Relaxed structures: Zn3Al

In Zn3Al, one Al atom in 8 was replaced by Ge or In. All runs used one cell of 32 atoms, in which the atoms and the lattice relaxed.

Zn3Al (I4/mmm), relaxed in r2SCAN:
{"group": "I4/mmm", "cell": {"a": 3.905, "c": 7.809}, "sites": [["Al", "2b", 0, 0, 0.5], ["Zn", "2a", 0, 0, 0], ["Zn", "4d", 0, 0.5, 0.25]]}

Zn3Al (I4/mmm), relaxed in r2SCAN+D3(BJ):
{"group": "I4/mmm", "cell": {"a": 3.874, "c": 7.75}, "sites": [["Al", "2b", 0, 0, 0.5], ["Zn", "2a", 0, 0, 0], ["Zn", "4d", 0, 0.5, 0.25]]}

Zn3Al (I4/mmm), relaxed in HISS:
{"group": "I4/mmm", "cell": {"a": 3.952, "c": 7.903}, "sites": [["Al", "2b", 0, 0, 0.5], ["Zn", "2a", 0, 0, 0], ["Zn", "4d", 0, 0.5, 0.25]]}

Zn3Al (I4/mmm), relaxed in HSE06:
{"group": "I4/mmm", "cell": {"a": 3.973, "c": 7.937}, "sites": [["Al", "2b", 0, 0, 0.5], ["Zn", "2a", 0, 0, 0], ["Zn", "4d", 0, 0.5, 0.25]]}

Ge substituting for Al in Zn3Al (I4/mmm), 1 in 8, relaxed in r2SCAN:
{"group": "P4/mmm", "cell": {"a": 7.83, "c": 7.808}, "sites": [["Al", "1d", 0.5, 0.5, 0.5], ["Al", "2e", 0, 0.5, 0.5], ["Al", "4j", 0.2506, 0.2506, 0], ["Ge", "1b", 0, 0, 0.5], ["Zn", "1a", 0, 0, 0], ["Zn", "1c", 0.5, 0.5, 0], ["Zn", "2f", 0, 0.5, 0], ["Zn", "4k", 0.2527, 0.2527, 0.5], ["Zn", "8s", 0, 0.2534, 0.2472], ["Zn", "8t", 0.2508, 0.5, 0.2495]]}

Ge substituting for Al in Zn3Al (I4/mmm), 1 in 8, relaxed in PBEsol:
{"group": "P4/mmm", "cell": {"a": 7.805, "c": 7.794}, "sites": [["Al", "1d", 0.5, 0.5, 0.5], ["Al", "2e", 0, 0.5, 0.5], ["Al", "4j", 0.2506, 0.2506, 0], ["Ge", "1b", 0, 0, 0.5], ["Zn", "1a", 0, 0, 0], ["Zn", "1c", 0.5, 0.5, 0], ["Zn", "2f", 0, 0.5, 0], ["Zn", "4k", 0.2525, 0.2525, 0.5], ["Zn", "8s", 0, 0.253, 0.2474], ["Zn", "8t", 0.2507, 0.5, 0.2494]]}

Ge substituting for Al in Zn3Al (I4/mmm), 1 in 8, relaxed in r2SCAN+D3(BJ):
{"group": "P4/mmm", "cell": {"a": 7.766, "c": 7.752}, "sites": [["Al", "1d", 0.5, 0.5, 0.5], ["Al", "2e", 0, 0.5, 0.5], ["Al", "4j", 0.2507, 0.2507, 0], ["Ge", "1b", 0, 0, 0.5], ["Zn", "1a", 0, 0, 0], ["Zn", "1c", 0.5, 0.5, 0], ["Zn", "2f", 0, 0.5, 0], ["Zn", "4k", 0.2526, 0.2526, 0.5], ["Zn", "8s", 0, 0.2532, 0.2474], ["Zn", "8t", 0.2507, 0.5, 0.2495]]}

Ge substituting for Al in Zn3Al (I4/mmm), 1 in 8, relaxed in HISS:
{"group": "P4/mmm", "cell": {"a": 7.925, "c": 7.888}, "sites": [["Al", "1d", 0.5, 0.5, 0.5], ["Al", "2e", 0, 0.5, 0.5], ["Al", "4j", 0.2506, 0.2506, 0], ["Ge", "1b", 0, 0, 0.5], ["Zn", "1a", 0, 0, 0], ["Zn", "1c", 0.5, 0.5, 0], ["Zn", "2f", 0, 0.5, 0], ["Zn", "4k", 0.2525, 0.2525, 0.5], ["Zn", "8s", 0, 0.253, 0.2477], ["Zn", "8t", 0.2506, 0.5, 0.2495]]}

Ge substituting for Al in Zn3Al (I4/mmm), 1 in 8, relaxed in HSE06:
{"group": "P4/mmm", "cell": {"a": 7.965, "c": 7.929}, "sites": [["Al", "1d", 0.5, 0.5, 0.5], ["Al", "2e", 0, 0.5, 0.5], ["Al", "4j", 0.2506, 0.2506, 0], ["Ge", "1b", 0, 0, 0.5], ["Zn", "1a", 0, 0, 0], ["Zn", "1c", 0.5, 0.5, 0], ["Zn", "2f", 0, 0.5, 0], ["Zn", "4k", 0.2524, 0.2524, 0.5], ["Zn", "8s", 0, 0.2529, 0.2475], ["Zn", "8t", 0.2506, 0.5, 0.2493]]}

In substituting for Al in Zn3Al (I4/mmm), 1 in 8, relaxed in r2SCAN:
{"group": "P4/mmm", "cell": {"a": 7.859, "c": 7.857}, "sites": [["Al", "1d", 0.5, 0.5, 0.5], ["Al", "2e", 0, 0.5, 0.5], ["Al", "4j", 0.2503, 0.2503, 0], ["In", "1b", 0, 0, 0.5], ["Zn", "1a", 0, 0, 0], ["Zn", "1c", 0.5, 0.5, 0], ["Zn", "2f", 0, 0.5, 0], ["Zn", "4k", 0.2565, 0.2565, 0.5], ["Zn", "8s", 0, 0.2573, 0.2435], ["Zn", "8t", 0.2508, 0.5, 0.2495]]}

In substituting for Al in Zn3Al (I4/mmm), 1 in 8, relaxed in PBEsol:
{"group": "P4/mmm", "cell": {"a": 7.841, "c": 7.828}, "sites": [["Al", "1d", 0.5, 0.5, 0.5], ["Al", "2e", 0, 0.5, 0.5], ["Al", "4j", 0.2503, 0.2503, 0], ["In", "1b", 0, 0, 0.5], ["Zn", "1a", 0, 0, 0], ["Zn", "1c", 0.5, 0.5, 0], ["Zn", "2f", 0, 0.5, 0], ["Zn", "4k", 0.2562, 0.2562, 0.5], ["Zn", "8s", 0, 0.257, 0.244], ["Zn", "8t", 0.2508, 0.5, 0.2494]]}

In substituting for Al in Zn3Al (I4/mmm), 1 in 8, relaxed in r2SCAN+D3(BJ):
{"group": "P4/mmm", "cell": {"a": 7.797, "c": 7.794}, "sites": [["Al", "1d", 0.5, 0.5, 0.5], ["Al", "2e", 0, 0.5, 0.5], ["Al", "4j", 0.2503, 0.2503, 0], ["In", "1b", 0, 0, 0.5], ["Zn", "1a", 0, 0, 0], ["Zn", "1c", 0.5, 0.5, 0], ["Zn", "2f", 0, 0.5, 0], ["Zn", "4k", 0.2563, 0.2563, 0.5], ["Zn", "8s", 0, 0.2571, 0.2438], ["Zn", "8t", 0.2508, 0.5, 0.2494]]}

In substituting for Al in Zn3Al (I4/mmm), 1 in 8, relaxed in HISS:
{"group": "P4/mmm", "cell": {"a": 7.95, "c": 7.951}, "sites": [["Al", "1d", 0.5, 0.5, 0.5], ["Al", "2e", 0, 0.5, 0.5], ["Al", "4j", 0.2503, 0.2503, 0], ["In", "1b", 0, 0, 0.5], ["Zn", "1a", 0, 0, 0], ["Zn", "1c", 0.5, 0.5, 0], ["Zn", "2f", 0, 0.5, 0], ["Zn", "4k", 0.2561, 0.2561, 0.5], ["Zn", "8s", 0, 0.2567, 0.2439], ["Zn", "8t", 0.2507, 0.5, 0.2496]]}

In substituting for Al in Zn3Al (I4/mmm), 1 in 8, relaxed in HSE06:
{"group": "P4/mmm", "cell": {"a": 7.996, "c": 7.98}, "sites": [["Al", "1d", 0.5, 0.5, 0.5], ["Al", "2e", 0, 0.5, 0.5], ["Al", "4j", 0.2501, 0.2501, 0], ["In", "1b", 0, 0, 0.5], ["Zn", "1a", 0, 0, 0], ["Zn", "1c", 0.5, 0.5, 0], ["Zn", "2f", 0, 0.5, 0], ["Zn", "4k", 0.2563, 0.2563, 0.5], ["Zn", "8s", 0, 0.2569, 0.2441], ["Zn", "8t", 0.2508, 0.5, 0.2494]]}
